Relaxed structures from a DFT study of CH3N(CH3)CHCHN(CH3)CH3 adsorbed on Ni-terminated δ-Ni2Si(100) (axes b < a < c)

They can include metastable forms and reference structures, such as a clean host or a free molecule. Learned potentials proposed many of the starting structures, and made any amorphous part.

A slab (C6H14N2Ni48Si24), relaxed in rev-vdW-DF2 with the first 32 atoms held:
94
Lattice="10.2355 0 0 -0.551 10.2207 0 0 0 25" pbc="T T F"
Ni 0.311 1.679 6
Ni 7.85 4.234 6
Ni 5.154 6.789 6
Ni 2.457 9.344 6
Ni 4.737 0.949 6.646
Ni 2.041 3.504 6.646
Ni 9.58 6.059 6.646
Ni 6.883 8.614 6.646
Si 9.008 0.055 6.872
Si 6.311 2.61 6.872
Si 3.615 5.165 6.872
Si 0.918 7.72 6.872
Si 2.542 1.332 7.232
Si -0.155 3.887 7.232
Si 7.384 6.443 7.232
Si 4.687 8.998 7.232
Ni 8.507 2.226 7.459
Ni 5.81 4.782 7.459
Ni 3.114 7.337 7.459
Ni 0.417 9.892 7.459
Ni 6.777 0.401 8.104
Ni 4.081 2.956 8.104
Ni 1.384 5.511 8.104
Ni 8.923 8.067 8.104
Ni 0.762 2.154 8.508
Ni 8.3 4.709 8.508
Ni 5.604 7.264 8.508
Ni 2.907 9.819 8.508
Ni 9.268 0.329 9.154
Ni 6.571 2.884 9.154
Ni 3.874 5.439 9.154
Ni 1.178 7.994 9.154
Si 4.993 1.212 9.243
Si 2.291 3.787 9.34
Si 9.838 6.337 9.361
Si 7.152 8.881 9.368
Si 8.736 2.462 9.777
Si 6.034 5.025 9.78
Si 3.337 7.571 9.795
Si 0.636 10.126 9.798
Ni 2.773 1.584 9.875
Ni 0.077 4.139 9.932
Ni 7.62 6.69 9.948
Ni 4.924 9.236 9.902
Ni 1.8 5.949 10.55
Ni 9.339 8.507 10.543
Ni 7.213 0.8 10.571
Ni 4.458 3.41 10.577
Ni 0.362 1.734 11.025
Ni 7.9 4.289 11.034
Ni 5.206 6.841 11.036
Ni 2.472 9.364 11.076
Ni 4.713 0.926 11.43
Ni 2.041 3.469 11.579
Ni 9.578 6.052 11.597
Ni 6.845 8.626 11.617
Si 6.282 2.587 11.949
Si 2.522 1.296 12.163
Ni 8.51 2.204 12.194
Ni 5.794 4.778 12.222
Ni 3.106 7.285 12.232
Si 4.656 9.001 12.218
Ni 0.348 9.879 12.241
Si -0.155 3.883 12.26
Si 3.558 5.056 12.257
Si 7.378 6.444 12.279
Si 0.867 7.667 12.316
Si 8.332 10.205 12.385
Ni 1.369 5.47 12.929
Ni 8.891 8.035 12.92
Ni 6.642 0.486 12.977
Ni 4.137 2.792 12.985
C 4.578 1.676 14.646
H 1.339 2.136 14.64
H 3.892 0.828 14.665
H 6.899 3.087 14.694
H 1.884 4.815 14.731
N 5.967 1.183 14.814
C 4.117 2.937 15.099
H 4.838 3.73 15.307
H 7.894 1.792 15.396
C 6.881 2.212 15.357
H 4.732 9.473 15.369
C 1.824 2.185 15.635
N 2.877 3.182 15.68
C 2.412 4.543 15.705
C 5.949 0.033 15.757
H 3.253 5.24 15.817
H 6.414 9.843 15.829
H 2.224 1.192 15.881
H 1.06 2.449 16.38
H 6.561 2.515 16.373
H 1.686 4.685 16.516
H 5.603 0.357 16.758

A slab (C6H14N2Ni48Si24), relaxed in rev-vdW-DF2 with the first 32 atoms held:
94
Lattice="10.2355 0 0 -0.551 10.2207 0 0 0 25" pbc="T T F"
Ni 0.311 1.679 6
Ni 7.85 4.234 6
Ni 5.154 6.789 6
Ni 2.457 9.344 6
Ni 4.737 0.949 6.646
Ni 2.041 3.504 6.646
Ni 9.58 6.059 6.646
Ni 6.883 8.614 6.646
Si 9.008 0.055 6.872
Si 6.311 2.61 6.872
Si 3.615 5.165 6.872
Si 0.918 7.72 6.872
Si 2.542 1.332 7.232
Si -0.155 3.887 7.232
Si 7.384 6.443 7.232
Si 4.687 8.998 7.232
Ni 8.507 2.226 7.459
Ni 5.81 4.782 7.459
Ni 3.114 7.337 7.459
Ni 0.417 9.892 7.459
Ni 6.777 0.401 8.104
Ni 4.081 2.956 8.104
Ni 1.384 5.511 8.104
Ni 8.923 8.067 8.104
Ni 0.762 2.154 8.508
Ni 8.3 4.709 8.508
Ni 5.604 7.264 8.508
Ni 2.907 9.819 8.508
Ni 9.268 0.329 9.154
Ni 6.571 2.884 9.154
Ni 3.874 5.439 9.154
Ni 1.178 7.994 9.154
Si 2.308 3.769 9.325
Si 9.837 6.333 9.311
Si 7.134 8.894 9.326
Si 4.997 1.222 9.353
Si 8.732 2.468 9.789
Si 6.039 5.02 9.789
Si 3.337 7.571 9.787
Si 0.641 10.129 9.784
Ni 2.778 1.573 9.931
Ni 0.086 4.136 9.892
Ni 7.616 6.695 9.903
Ni 4.916 9.245 9.931
Ni 7.193 0.853 10.532
Ni 4.511 3.397 10.534
Ni 1.797 5.929 10.587
Ni 9.316 8.498 10.578
Ni 0.343 1.719 11.046
Ni 7.892 4.279 11.046
Ni 5.192 6.825 11.046
Ni 2.504 9.389 11.034
Ni 2.024 3.478 11.55
Ni 9.562 6.043 11.537
Ni 4.722 0.932 11.586
Ni 6.86 8.597 11.551
Si 0.855 7.647 12.149
Ni 8.476 2.208 12.234
Si -0.163 3.88 12.189
Ni 5.793 4.753 12.235
Si 3.555 5.099 12.207
Si 7.376 6.437 12.214
Ni 3.095 7.319 12.218
Ni 0.402 9.867 12.199
Si 8.39 10.213 12.22
Si 2.527 1.321 12.267
Si 6.241 2.537 12.326
Si 4.679 8.982 12.267
Ni 6.752 0.358 12.894
Ni 4.035 2.929 12.892
Ni 1.369 5.461 12.989
Ni 8.884 8.054 12.979
H 9.751 4.097 15.041
N 8.907 8.051 15.05
N 1.261 5.318 15.066
H 8.824 5.945 15.122
H 0.408 9.28 15.059
C 9.524 6.772 15.231
H 6.97 7.219 15.232
H 1.053 3.238 15.25
H 3.13 4.378 15.342
H 3.185 6.158 15.332
C 0.621 6.581 15.287
H 1.324 7.412 15.318
H 7.035 8.998 15.276
H 9.114 10.113 15.386
C 0.496 4.141 15.53
C 7.536 8.079 15.613
C 9.683 9.194 15.581
C 2.612 5.288 15.677
H 0.364 4.186 16.627
H 7.575 8.046 16.716
H -0.39 9.068 16.668
H 2.533 5.295 16.779

A slab (C6H14N2Ni48Si24), relaxed in rev-vdW-DF2 with the first 32 atoms held:
94
Lattice="10.2355 0 0 -0.551 10.2207 0 0 0 25" pbc="T T F"
Ni 0.311 1.679 6
Ni 7.85 4.234 6
Ni 5.154 6.789 6
Ni 2.457 9.344 6
Ni 4.737 0.949 6.646
Ni 2.041 3.504 6.646
Ni 9.58 6.059 6.646
Ni 6.883 8.614 6.646
Si 9.008 0.055 6.872
Si 6.311 2.61 6.872
Si 3.615 5.165 6.872
Si 0.918 7.72 6.872
Si 2.542 1.332 7.232
Si -0.155 3.887 7.232
Si 7.384 6.443 7.232
Si 4.687 8.998 7.232
Ni 8.507 2.226 7.459
Ni 5.81 4.782 7.459
Ni 3.114 7.337 7.459
Ni 0.417 9.892 7.459
Ni 6.777 0.401 8.104
Ni 4.081 2.956 8.104
Ni 1.384 5.511 8.104
Ni 8.923 8.067 8.104
Ni 0.762 2.154 8.508
Ni 8.3 4.709 8.508
Ni 5.604 7.264 8.508
Ni 2.907 9.819 8.508
Ni 9.268 0.329 9.154
Ni 6.571 2.884 9.154
Ni 3.874 5.439 9.154
Ni 1.178 7.994 9.154
Si 9.848 6.321 9.348
Si 7.137 8.883 9.255
Si 4.986 1.231 9.352
Si 2.3 3.777 9.356
Si 8.737 2.474 9.771
Si 6.037 5.02 9.791
Si 3.342 7.574 9.788
Si 0.652 10.134 9.772
Ni 2.775 1.583 9.945
Ni 0.085 4.136 9.949
Ni 7.623 6.695 9.887
Ni 4.923 9.25 9.891
Ni 4.5 3.408 10.536
Ni 1.811 5.961 10.537
Ni 7.147 0.873 10.59
Ni 9.376 8.471 10.587
Ni 0.372 1.736 11.039
Ni 7.896 4.287 11.04
Ni 2.507 9.382 11.029
Ni 5.179 6.811 11.062
Ni 6.878 8.615 11.464
Ni 4.731 0.906 11.597
Ni 2.041 3.505 11.591
Ni 9.537 6.07 11.597
Si 9.018 0.05 11.887
Ni 8.484 2.227 12.2
Si 6.237 2.509 12.236
Si 7.337 6.439 12.168
Si 0.847 7.653 12.212
Si 4.675 8.954 12.184
Ni 0.433 9.873 12.219
Si 2.545 1.331 12.287
Si -0.159 3.889 12.28
Ni 5.796 4.735 12.254
Si 3.563 5.104 12.344
Ni 3.081 7.311 12.251
Ni 4.059 2.922 12.907
Ni 1.351 5.487 12.902
Ni 6.856 0.225 13.019
Ni 8.816 8.121 13.025
C 8.263 9.125 14.707
C 6.851 9.42 14.686
H 6.147 8.608 14.869
H 8.963 9.939 14.895
N 6.873 0.495 14.985
H 8.669 1.625 14.962
H 6.998 6.717 15.008
N 8.803 7.839 15
H 0.503 8.653 15.212
H 4.376 9.922 15.175
H 5.054 1.459 15.414
H 7.222 2.487 15.504
H 8.464 5.828 15.454
H 0.386 6.897 15.476
C 5.543 0.495 15.617
C 7.752 1.527 15.556
C 7.941 6.788 15.561
C -0.113 7.86 15.656
H 7.993 1.284 16.609
H 7.742 6.992 16.63
H 5.641 0.341 16.708
H -0.234 8.029 16.742

A slab (C6H14N2Ni48Si24), relaxed in rev-vdW-DF2 with the first 32 atoms held:
94
Lattice="10.2355 0 0 -0.551 10.2207 0 0 0 25" pbc="T T F"
Ni 0.311 1.679 6
Ni 7.85 4.234 6
Ni 5.154 6.789 6
Ni 2.457 9.344 6
Ni 4.737 0.949 6.646
Ni 2.041 3.504 6.646
Ni 9.58 6.059 6.646
Ni 6.883 8.614 6.646
Si 9.008 0.055 6.872
Si 6.311 2.61 6.872
Si 3.615 5.165 6.872
Si 0.918 7.72 6.872
Si 2.542 1.332 7.232
Si -0.155 3.887 7.232
Si 7.384 6.443 7.232
Si 4.687 8.998 7.232
Ni 8.507 2.226 7.459
Ni 5.81 4.782 7.459
Ni 3.114 7.337 7.459
Ni 0.417 9.892 7.459
Ni 6.777 0.401 8.104
Ni 4.081 2.956 8.104
Ni 1.384 5.511 8.104
Ni 8.923 8.067 8.104
Ni 0.762 2.154 8.508
Ni 8.3 4.709 8.508
Ni 5.604 7.264 8.508
Ni 2.907 9.819 8.508
Ni 9.268 0.329 9.154
Ni 6.571 2.884 9.154
Ni 3.874 5.439 9.154
Ni 1.178 7.994 9.154
Si 2.305 3.769 9.345
Si 9.834 6.325 9.257
Si 5 1.222 9.36
Si 7.135 8.899 9.362
Si 8.73 2.455 9.8
Si 6.037 5.016 9.79
Si 3.345 7.578 9.774
Si 0.638 10.133 9.783
Ni 2.778 1.578 9.936
Ni 0.08 4.124 9.898
Ni 7.617 6.695 9.889
Ni 4.922 9.248 9.946
Ni 7.194 0.843 10.544
Ni 4.496 3.394 10.544
Ni 1.811 5.923 10.567
Ni 9.297 8.526 10.578
Ni 0.364 1.724 11.037
Ni 5.206 6.84 11.026
Ni 2.506 9.402 11.037
Ni 7.875 4.247 11.068
Ni 9.559 6.021 11.45
Ni 4.731 0.949 11.596
Ni 1.993 3.505 11.586
Ni 6.89 8.585 11.608
Si 0.887 7.687 11.96
Ni 8.503 2.16 12.24
Si -0.183 3.882 12.22
Ni 5.765 4.765 12.222
Si 3.52 5.101 12.2
Si 7.375 6.414 12.186
Ni 3.116 7.327 12.203
Ni 0.398 9.882 12.223
Si 2.532 1.332 12.264
Si 6.264 2.554 12.317
Si 4.689 8.996 12.277
Si 8.398 10.146 12.381
Ni 6.751 0.368 12.92
Ni 4.04 2.944 12.918
Ni 1.278 5.573 12.996
Ni 8.987 7.916 12.973
H 8.657 5.23 14.57
H 3.421 3.475 14.717
C 0.765 6.604 14.691
H 3.834 6.325 14.813
N 9.612 7.113 14.804
H 1.469 7.431 14.794
C 1.181 5.319 15.113
H 0.45 4.523 15.258
C 8.669 6.074 15.273
H 7.662 6.508 15.311
H 0.046 9.023 15.43
H 2.034 2.987 15.742
C 2.873 3.692 15.693
N 2.395 5.049 15.738
C 3.417 6.076 15.811
C 9.605 8.233 15.782
H 8.587 8.643 15.839
H 8.957 5.716 16.28
H 3.002 6.992 16.256
H 4.235 5.714 16.448
H 3.579 3.506 16.513
H -0.312 7.88 16.781

A slab (C6H14N2Ni48Si24), relaxed in rev-vdW-DF2 with the first 32 atoms held:
94
Lattice="10.2355 0 0 -0.551 10.2207 0 0 0 25" pbc="T T F"
Ni 0.311 1.679 6
Ni 7.85 4.234 6
Ni 5.154 6.789 6
Ni 2.457 9.344 6
Ni 4.737 0.949 6.646
Ni 2.041 3.504 6.646
Ni 9.58 6.059 6.646
Ni 6.883 8.614 6.646
Si 9.008 0.055 6.872
Si 6.311 2.61 6.872
Si 3.615 5.165 6.872
Si 0.918 7.72 6.872
Si 2.542 1.332 7.232
Si -0.155 3.887 7.232
Si 7.384 6.443 7.232
Si 4.687 8.998 7.232
Ni 8.507 2.226 7.459
Ni 5.81 4.782 7.459
Ni 3.114 7.337 7.459
Ni 0.417 9.892 7.459
Ni 6.777 0.401 8.104
Ni 4.081 2.956 8.104
Ni 1.384 5.511 8.104
Ni 8.923 8.067 8.104
Ni 0.762 2.154 8.508
Ni 8.3 4.709 8.508
Ni 5.604 7.264 8.508
Ni 2.907 9.819 8.508
Ni 9.268 0.329 9.154
Ni 6.571 2.884 9.154
Ni 3.874 5.439 9.154
Ni 1.178 7.994 9.154
Si 7.131 8.876 9.226
Si 4.987 1.229 9.366
Si 2.302 3.783 9.368
Si 9.855 6.323 9.361
Si 8.752 2.492 9.718
Si 6.038 5.017 9.8
Si 3.334 7.582 9.8
Si 0.652 10.128 9.785
Ni 0.085 4.138 9.94
Ni 7.625 6.676 9.879
Ni 4.928 9.262 9.906
Ni 2.769 1.582 9.95
Ni 4.486 3.401 10.531
Ni 1.805 5.951 10.54
Ni 7.207 0.958 10.624
Ni 9.386 8.424 10.579
Ni 2.53 9.415 11.029
Ni 0.275 1.738 11.06
Ni 7.887 4.169 11.072
Ni 5.152 6.817 11.072
Ni 6.854 8.584 11.407
Ni 4.774 0.898 11.619
Ni 2.022 3.475 11.601
Ni 9.515 6.045 11.607
Si 9.001 0.028 11.8
Si 6.267 2.529 12.184
Si -0.184 3.879 12.242
Ni 5.779 4.74 12.222
Si 7.334 6.423 12.17
Ni 3.027 7.342 12.237
Ni 0.42 9.859 12.19
Si 2.551 1.309 12.289
Si 3.543 5.119 12.312
Si 4.714 8.962 12.251
Si 0.752 7.638 12.41
Ni 8.499 2.238 12.65
Ni 4.068 2.917 12.892
Ni 1.332 5.474 12.902
Ni 6.95 0.227 13.013
Ni 8.714 8.136 12.974
H 9.538 0.45 14.196
C 8.515 0.755 14.444
H 5.946 7.577 14.473
N 8.495 2.146 14.773
C 7.104 9.913 14.822
H 0.372 2.232 14.862
N 7.772 8.583 14.856
H 6.4 2.254 14.998
H 7.219 6.574 15.235
C 6.755 7.569 15.214
C 9.739 2.594 15.428
H 7.294 3.73 15.443
H 9.76 3.693 15.431
C 7.309 2.633 15.485
H 6.338 10.048 15.598
H 9.617 9.275 15.666
H 9.28 7.546 15.911
C 8.831 8.549 15.901
H 6.331 7.795 16.212
H 9.786 2.217 16.467
H 7.333 2.301 16.541
H 8.402 8.774 16.897
